Relaxed surfaces of PBr5 (Pbcm)

Miller indices refer to the conventional cell with roughly a = 5.6 Å, b = 16.9 Å, c = 8.3 Å. A slab's termination, or an adsorbate's site, needn't be the most stable one. Unless it was free, the lattice is the bulk crystal's, which may come from another functional.

A (010) slab (20 Br and 4 P atoms), relaxed in r2SCAN+rVV10 with the first 12 atoms held:
24
Lattice="5.5893 0 0 0 8.1651 0 0 0 30.6996" pbc="T T F"
Br 1.122 2.041 11.77
Br 2.214 6.124 12.718
Br 4.083 0.284 13.303
Br 4.083 3.799 13.303
P 5.342 2.041 13.426
Br 0.87 2.041 15.287
Br 0.87 6.124 15.412
P 5.342 6.124 17.274
Br 4.083 4.366 17.396
Br 4.083 7.881 17.396
Br 2.214 2.041 17.981
Br 1.122 6.124 18.929
Br 4.621 6.124 6.944
P 0.192 6.124 8.8
Br 1.436 4.317 8.894
Br 1.436 7.93 8.894
Br 3.277 2.041 9.407
Br 4.368 6.124 10.445
Br 4.368 2.041 20.255
Br 3.277 6.124 21.293
Br 1.436 0.235 21.806
Br 1.436 3.848 21.806
P 0.192 2.041 21.899
Br 4.621 2.041 23.755

A (010) slab (20 Br and 4 P atoms), relaxed in r2SCAN+rVV10 with the first 10 atoms held:
24
Lattice="5.5893 0 0 0 8.1651 0 0 0 29.5212" pbc="T T F"
P 5.342 6.124 12.454
Br 4.083 4.366 12.576
Br 4.083 7.881 12.576
Br 2.214 2.041 13.161
Br 1.122 6.124 14.109
Br 4.468 2.041 15.412
Br 3.375 6.124 16.36
Br 1.506 0.284 16.945
Br 1.506 3.799 16.945
P 0.248 2.041 17.067
Br 1.22 2.041 6.785
Br 2.353 6.124 7.962
Br 4.217 0.242 8.357
Br 4.217 3.84 8.357
P 5.472 2.041 8.499
Br 1.02 2.041 10.375
Br 0.904 6.124 10.585
Br 4.686 2.041 18.936
Br 4.569 6.124 19.147
P 0.118 6.124 21.022
Br 1.372 4.325 21.164
Br 1.372 7.923 21.164
Br 3.237 2.041 21.559
Br 4.369 6.124 22.736

A (001) slab (40 Br and 8 P atoms), relaxed in r2SCAN+rVV10 with the first 20 atoms held:
48
Lattice="5.5893 0 0 0 16.9243 0 0 0 29.6626" pbc="T T F"
Br 1.122 0.652 12.79
P 5.342 2.307 12.79
Br 0.87 4.169 12.79
Br 2.214 6.862 12.79
Br 4.468 9.114 12.79
P 0.248 10.769 12.79
Br 4.719 12.631 12.79
Br 3.375 15.325 12.79
Br 4.083 2.184 14.547
Br 1.506 10.647 14.547
Br 4.083 6.278 15.115
Br 1.506 14.74 15.115
Br 2.214 1.6 16.873
Br 0.87 4.293 16.873
P 5.342 6.155 16.873
Br 1.122 7.811 16.873
Br 3.375 10.062 16.873
Br 4.719 12.756 16.873
P 0.248 14.617 16.873
Br 4.468 16.273 16.873
Br 4.158 6.143 6.916
Br 1.431 14.606 6.916
Br 1.123 7.844 8.634
Br 4.466 16.306 8.634
Br 2.262 1.596 8.689
Br 0.918 4.238 8.723
P 5.381 6.13 8.72
Br 3.328 10.058 8.689
Br 4.672 12.7 8.723
P 0.208 14.593 8.72
Br 4.059 6.302 10.453
Br 1.531 14.764 10.453
Br 4.068 2.167 11.011
Br 1.522 10.63 11.011
Br 4.068 6.295 18.652
Br 1.522 14.757 18.652
Br 4.059 2.16 19.209
Br 1.531 10.622 19.209
P 5.381 2.332 20.943
Br 0.918 4.225 20.94
P 0.208 10.794 20.943
Br 4.672 12.687 20.94
Br 1.123 0.618 21.029
Br 2.262 6.866 20.974
Br 4.466 9.08 21.029
Br 3.328 15.328 20.974
Br 4.158 2.319 22.746
Br 1.431 10.781 22.746

A (121) slab (60 Br and 12 P atoms), relaxed in r2SCAN+rVV10 with the first 28 atoms held:
72
Lattice="9.8949 0 0 -3.5804 19.2749 0 0 0 25.9918" pbc="T T F"
Br 5.652 2.787 10.876
Br 5.441 17.364 10.942
Br 4.454 12.357 11
Br 7.823 7.659 11.066
Br 2.387 0.251 11.383
Br 2.318 15.324 11.483
Br 3.803 6.305 12.328
Br 4.562 9.201 12.644
P 5.193 11.277 12.725
Br 7.354 11.407 12.743
Br 0.828 6.709 12.809
Br 0.434 12.03 12.822
Br 2.53 3.438 12.884
P 8.562 6.794 12.908
P 1.756 1.444 13.084
Br 7.788 4.8 13.108
Br 9.49 1.53 13.183
Br 6.304 15.484 13.17
Br -0.617 16.107 13.249
P 1.544 16.236 13.267
Br 2.176 18.313 13.348
Br 6.516 1.934 13.663
Br 4.42 12.19 14.509
Br 7.931 7.988 14.609
Br 2.495 0.579 14.926
Br 1.297 10.15 15.05
Br 2.284 15.157 14.992
Br 4.666 5.452 15.115
Br -2.332 14.551 6.901
Br 1.036 9.953 6.977
Br 5.401 2.324 7.346
Br 5.54 17.65 7.44
Br 6.916 8.532 8.245
Br 3.976 8.903 8.625
Br 7.733 11.471 8.558
P -1.493 13.557 8.645
Br 0.71 13.755 8.611
Br 5.792 5.564 8.651
Br 3.541 14.159 8.726
P 1.79 9.013 8.79
P 4.878 3.624 9.014
Br 0.928 7.016 8.961
Br 2.69 3.809 9.147
Br -0.361 17.776 9.089
Br 2.419 18.244 9.144
P 4.641 18.486 9.238
Br 8.868 1.307 9.343
Br -0.178 4.269 9.598
Br -2.322 14.464 10.426
Br 1.18 10.237 10.502
Br 5.557 17.276 15.49
Br -0.835 13.049 15.566
Br 0.601 3.97 16.394
Br 1.45 6.932 16.649
Br 7.628 4.429 16.845
P 2.097 9.028 16.753
Br 4.319 9.269 16.848
Br 7.099 9.737 16.903
Br 9.39 1.222 17.031
P 5.44 4.614 16.978
P 4.947 18.501 17.201
Br 4.527 2.674 17.341
Br 3.197 13.355 17.266
P -1.664 13.957 17.347
Br 6.027 13.759 17.381
Br -0.995 16.043 17.434
Br 2.762 18.611 17.366
Br -0.178 18.981 17.746
Br 4.917 5.914 18.646
Br 1.197 9.864 18.552
Br 5.702 17.56 19.015
Br -0.825 12.962 19.091

A (111) slab (60 Br and 12 P atoms), relaxed in r2SCAN+rVV10 with the first 46 atoms held:
72
Lattice="9.8949 0 0 3.1573 17.5415 0 0 0 30.4879" pbc="T T F"
Br 12.213 16.898 11.185
Br 4.454 13.9 11.4
P 4.913 4.975 11.497
Br 11.088 11.694 11.47
Br 2.752 5.082 11.574
Br 9.673 5.585 11.948
Br 8.914 2.695 12.31
Br 7.823 9.344 12.549
Br 6.121 0.526 12.722
P 8.282 0.656 12.71
Br 6.304 17.443 12.789
Br 10.329 14.002 13.249
P 5.193 13.247 13.328
Br 7.354 13.378 13.316
Br 5.652 4.559 13.489
Br 4.562 11.209 13.728
Br 3.803 8.318 14.09
Br 10.723 8.822 14.464
P 8.562 8.928 14.541
Br 9.021 0.004 14.638
Br 2.387 2.209 14.568
Br 4.42 14.547 14.853
Br 7.788 7.034 15.196
Br 2.53 5.657 15.292
Br 9.056 15.685 15.635
Br 11.192 12.687 15.85
P 1.756 3.763 15.947
Br 7.931 10.482 15.92
Br 9.49 3.869 16.024
Br 6.516 4.373 16.398
Br 5.756 1.482 16.76
Br 4.666 8.131 16.999
Br 3.147 16.231 17.239
Br 6.121 16.855 17.172
P 8.282 16.985 17.16
Br 7.171 12.789 17.699
P 11.931 12.035 17.778
Br 4.197 12.165 17.765
Br 2.495 3.347 17.939
Br 11.299 9.996 18.178
Br 10.54 7.105 18.54
Br 7.566 7.609 18.914
Br 9.125 0.996 19.018
P 5.405 7.715 18.991
Br 9.021 16.333 19.088
Br 11.157 13.335 19.303
Br 7.293 15.205 6.962
Br 10.802 10.592 8.133
Br 10.378 14.722 8.785
Br 3.344 14.944 8.806
P 8.16 14.619 8.877
Br 7.53 12.557 9.257
Br 6.881 9.54 9.629
Br 3.921 9.955 9.882
Br 5.506 3.369 10.146
P 11.636 10.091 10.078
Br 7.359 15.942 10.426
Br 5.773 6.815 10.723
Br 10.806 8.17 10.711
Br 9.407 4.52 19.777
Br 4.545 5.876 19.765
Br 6.116 14.29 20.062
Br 4.812 9.321 20.342
P 8.577 2.6 20.41
Br 6.398 2.736 20.606
Br 3.437 3.151 20.859
Br 2.788 0.134 21.231
P 5.315 15.614 21.611
Br 10.131 15.289 21.681
Br 3.097 15.51 21.702
Br 9.411 2.099 22.355
Br 6.183 15.027 23.526

A (101) slab (60 Br and 12 P atoms), relaxed in r2SCAN+rVV10 with the first 52 atoms held:
72
Lattice="9.8949 0 0 0 16.9243 0 0 0 32.2084" pbc="T T F"
Br 0.828 10.647 11.242
P 8.562 10.769 11.288
Br 1.297 14.74 11.562
Br 6.121 2.184 11.742
P 8.282 2.307 11.696
Br 3.147 1.6 11.971
Br 7.931 12.631 12.21
Br 7.788 9.114 12.418
Br 2.53 7.811 12.873
Br 2.387 4.293 13.08
Br 7.171 15.325 13.319
Br 4.197 14.74 13.548
P 2.036 14.617 13.594
Br 9.021 2.184 13.728
Br 4.666 10.647 13.868
P 1.756 6.155 14.002
Br 9.49 6.278 14.048
Br 6.516 6.862 14.277
Br 1.404 12.756 14.516
Br 1.262 16.273 14.724
Br 5.898 0.652 15.179
Br 5.756 4.169 15.386
Br 0.645 10.062 15.625
Br 7.566 10.647 15.854
P 5.405 10.769 15.9
Br 2.495 6.278 16.034
Br 8.034 14.74 16.174
P 5.125 2.307 16.309
Br 2.964 2.184 16.355
Br 9.884 1.6 16.583
Br 4.773 12.631 16.822
Br 4.631 9.114 17.03
Br 9.267 7.811 17.485
Br 9.125 4.293 17.692
Br 4.014 15.325 17.931
P 8.774 14.617 18.206
Br 1.04 14.74 18.16
Br 5.864 2.184 18.34
Br 1.508 10.647 18.481
P 8.494 6.155 18.615
Br 6.332 6.278 18.661
Br 3.358 6.862 18.889
Br 8.142 12.756 19.128
Br 8 16.273 19.336
Br 2.741 0.652 19.791
Br 2.599 4.169 19.998
Br 7.383 10.062 20.237
Br 4.409 10.647 20.466
P 2.247 10.769 20.512
Br 9.233 6.278 20.646
P 1.968 2.307 20.921
Br 9.701 2.184 20.967
Br 4.159 14.877 6.886
Br 7.214 14.942 8.775
Br 0.229 15.271 8.765
P 5.011 14.818 8.892
Br 7.786 10.694 9.261
Br 4.424 12.912 9.802
Br 4.198 16.484 10.046
Br 9.134 0.722 10.458
Br 8.867 4.222 10.824
Br 3.788 10.203 10.989
Br 6.742 1.741 21.22
Br 1.662 12.684 21.385
Br 1.396 9.184 21.75
Br 6.332 8.022 22.162
Br 6.106 4.449 22.406
Br 2.744 2.232 22.948
P 5.519 6.356 23.316
Br 3.316 6.48 23.433
Br 0.405 6.809 23.443
Br 6.371 6.414 25.323

A (130) slab (60 Br and 12 P atoms), relaxed in r2SCAN+rVV10 with the first 34 atoms held:
72
Lattice="8.1651 0 0 0 23.8244 0 0 0 28.9453" pbc="T T F"
Br 2.041 2.499 11.774
Br 2.041 5.685 11.757
P 2.041 7.824 11.95
Br 6.124 18.651 12.04
Br 2.041 17.209 12.149
Br 6.124 14.704 12.826
Br 2.041 13.262 12.934
P 6.124 0.264 13.025
Br 6.124 2.404 13.217
Br 6.124 5.589 13.201
Br 4.366 11.531 13.85
Br 7.881 11.531 13.85
Br 4.366 23.29 14.005
Br 7.881 23.29 14.005
Br 2.041 8.36 14.054
Br 6.124 8.449 14.142
P 2.041 17.421 14.287
P 6.124 10.558 14.658
Br 2.041 19.53 14.803
Br 0.284 4.69 14.94
Br 3.799 4.69 14.94
Br 6.124 19.619 14.891
Br 0.284 16.448 15.095
Br 3.799 16.448 15.095
Br 2.041 1.751 15.728
Br 2.041 22.39 15.744
P 2.041 3.891 15.92
Br 6.124 14.718 16.011
Br 2.041 13.275 16.12
Br 6.124 10.77 16.796
Br 2.041 9.328 16.905
P 6.124 20.155 16.996
Br 6.124 1.656 17.172
Br 6.124 22.295 17.188
Br 6.124 3.419 6.905
Br 2.041 21.124 8.057
Br 6.124 6.41 8.922
P 6.124 4.195 8.955
Br 2.041 17.301 9.013
Br 6.124 9.275 9.057
Br 4.345 15.574 9.853
Br 7.903 15.574 9.853
Br 4.352 3.409 9.981
Br 7.895 3.409 9.981
Br 6.124 12.467 10.106
P 2.041 21.203 10.23
P 6.124 14.584 10.655
Br 2.041 23.331 10.797
Br 0.279 8.591 10.915
Br 3.803 8.591 10.915
Br 6.124 23.581 10.91
Br 0.227 20.22 10.989
Br 3.855 20.22 10.989
Br 2.041 4.398 18.035
Br 4.31 7.759 17.957
Br 7.938 7.759 17.957
Br 4.362 19.388 18.03
Br 7.886 19.388 18.03
Br 6.124 4.648 18.148
P 2.041 13.396 18.29
P 6.124 6.777 18.715
Br 2.041 15.512 18.84
Br 0.27 0.746 18.964
Br 3.813 0.746 18.964
Br 0.262 12.405 19.092
Br 3.82 12.405 19.092
Br 6.124 10.679 19.932
Br 2.041 18.704 19.888
Br 2.041 21.569 20.023
P 2.041 23.784 19.991
Br 6.124 6.856 20.889
Br 2.041 0.736 22.04

A (120) slab (60 Br and 12 P atoms), relaxed in r2SCAN+rVV10 with the first 44 atoms held:
72
Lattice="8.1651 0 0 0 20.2829 0 0 0 30.6237" pbc="T T F"
Br 6.124 16.041 11.225
Br 2.041 14.647 11.614
P 2.041 9.122 11.713
Br 2.041 6.986 11.943
P 2.041 18.991 12.126
Br 2.041 0.877 12.22
Br 6.124 0.982 12.288
Br 2.041 3.866 12.583
Br 4.366 13.129 12.851
Br 7.881 13.129 12.851
Br 0.284 18.195 13.109
Br 3.799 18.195 13.109
Br 6.124 7.176 13.377
Br 2.041 10.06 13.672
Br 6.124 10.164 13.74
P 6.124 12.334 13.834
Br 6.124 4.055 14.017
P 6.124 1.919 14.247
Br 6.124 16.677 14.346
Br 2.041 15.284 14.735
Br 0.284 6.633 15.259
Br 3.799 6.633 15.259
Br 4.366 1.327 15.365
Br 7.881 1.327 15.365
Br 6.124 12.96 15.889
Br 2.041 11.567 16.278
P 2.041 6.042 16.377
Br 2.041 3.906 16.607
P 2.041 15.91 16.79
Br 2.041 18.08 16.883
Br 6.124 18.184 16.952
Br 2.041 0.785 17.246
Br 4.366 10.049 17.515
Br 7.881 10.049 17.515
Br 0.284 15.114 17.773
Br 3.799 15.114 17.773
Br 6.124 4.095 18.041
Br 2.041 6.979 18.335
Br 6.124 7.083 18.404
P 6.124 9.253 18.498
Br 6.124 0.974 18.681
P 6.124 19.121 18.911
Br 6.124 13.597 19.01
Br 2.041 12.203 19.399
Br 2.041 17.723 7.094
Br 6.124 3.782 7.632
Br 4.333 16.189 8.18
Br 7.915 16.189 8.18
Br 6.124 9.985 8.612
Br 6.124 7.092 9.028
Br 6.124 13.202 9.104
P 6.124 15.382 9.148
P 6.124 4.937 9.482
Br 2.041 18.441 9.995
Br 0.275 9.667 10.547
Br 3.808 9.667 10.547
Br 4.352 4.388 10.647
Br 7.896 4.388 10.647
Br 0.269 3.573 19.977
Br 3.813 3.573 19.977
Br 4.357 18.576 20.077
Br 7.89 18.576 20.077
Br 6.124 9.803 20.629
P 2.041 3.024 21.142
P 2.041 12.861 21.475
Br 2.041 15.042 21.52
Br 2.041 0.869 21.596
Br 2.041 18.259 22.012
Br 0.25 12.055 22.444
Br 3.832 12.055 22.444
Br 2.041 4.178 22.991
Br 6.124 10.52 23.53

A (110) slab (40 Br and 8 P atoms), relaxed in r2SCAN+rVV10 with the first 27 atoms held:
48
Lattice="8.1651 0 0 0 17.8234 0 0 0 28.271" pbc="T T F"
Br 6.124 2.597 11.177
Br 6.124 15.1 11.517
P 2.041 0.36 11.615
Br 6.124 6.016 12.041
Br 2.041 13.857 12.257
Br 0.284 8.829 12.565
Br 3.799 8.829 12.565
P 6.124 4.014 12.822
Br 0.284 17.672 12.772
Br 3.799 17.672 12.772
P 2.041 8.551 13.799
Br 4.366 12.716 13.848
Br 7.881 12.716 13.848
Br 4.366 3.736 14.056
Br 7.881 3.736 14.056
Br 6.124 16.531 14.363
Br 2.041 6.549 14.58
P 6.124 12.205 15.005
Br 2.041 15.288 15.103
Br 2.041 9.968 15.444
Br 6.124 10.087 15.483
Br 6.124 7.107 15.914
Br 2.041 3.705 16.014
Br 2.041 0.726 16.445
Br 6.124 0.844 16.484
Br 6.124 13.347 16.825
P 2.041 16.431 16.923
Br 2.041 15.851 7.096
Br 4.345 14.555 8.515
Br 7.902 14.555 8.515
P 6.124 13.99 9.648
Br 2.041 17.206 9.627
Br 6.124 11.865 10.122
Br 6.124 8.778 10.71
Br 2.041 2.536 11.261
Br 6.124 4.278 17.342
Br 0.276 7.12 17.964
Br 3.807 7.12 17.964
Br 0.249 15.907 18.092
Br 3.833 15.907 18.092
P 6.124 2.256 18.163
P 2.041 6.881 19.239
Br 4.349 2.045 19.418
Br 7.899 2.045 19.418
Br 6.124 14.856 19.565
Br 2.041 4.894 20.236
Br 2.041 8.489 20.715
Br 2.041 2.267 21.327

A (010) slab (40 Br and 8 P atoms), relaxed in r2SCAN+rVV10 with the first 26 atoms held:
48
Lattice="5.5893 0 0 0 8.1651 0 0 0 46.4456" pbc="T T F"
Br 1.122 6.124 14.109
Br 4.468 2.041 15.412
Br 3.375 6.124 16.36
Br 1.506 0.284 16.945
Br 1.506 3.799 16.945
P 0.248 2.041 17.067
Br 4.719 2.041 18.929
Br 4.719 6.124 19.054
P 0.248 6.124 20.916
Br 1.506 4.366 21.038
Br 1.506 7.881 21.038
Br 3.375 2.041 21.623
Br 4.468 6.124 22.571
Br 1.122 2.041 23.874
Br 2.214 6.124 24.823
Br 4.083 0.284 25.407
Br 4.083 3.799 25.407
P 5.342 2.041 25.53
Br 0.87 2.041 27.391
Br 0.87 6.124 27.516
P 5.342 6.124 29.378
Br 4.083 4.366 29.501
Br 4.083 7.881 29.501
Br 2.214 2.041 30.085
Br 1.122 6.124 31.033
Br 4.468 2.041 32.337
Br 1.216 2.041 6.75
Br 2.345 6.124 7.928
Br 4.212 0.243 8.318
Br 4.212 3.84 8.318
P 5.466 2.041 8.462
Br 1.008 2.041 10.341
Br 0.923 6.124 10.557
P 5.353 6.124 12.42
Br 4.074 4.358 12.54
Br 4.074 7.889 12.54
Br 2.141 2.041 13.141
Br 3.448 6.124 33.304
Br 1.516 0.276 33.906
Br 1.516 3.807 33.906
P 0.237 2.041 34.025
Br 4.667 2.041 35.889
Br 4.581 6.124 36.105
P 0.124 6.124 37.983
Br 1.378 4.325 38.127
Br 1.378 7.923 38.127
Br 3.244 2.041 38.518
Br 4.373 6.124 39.696
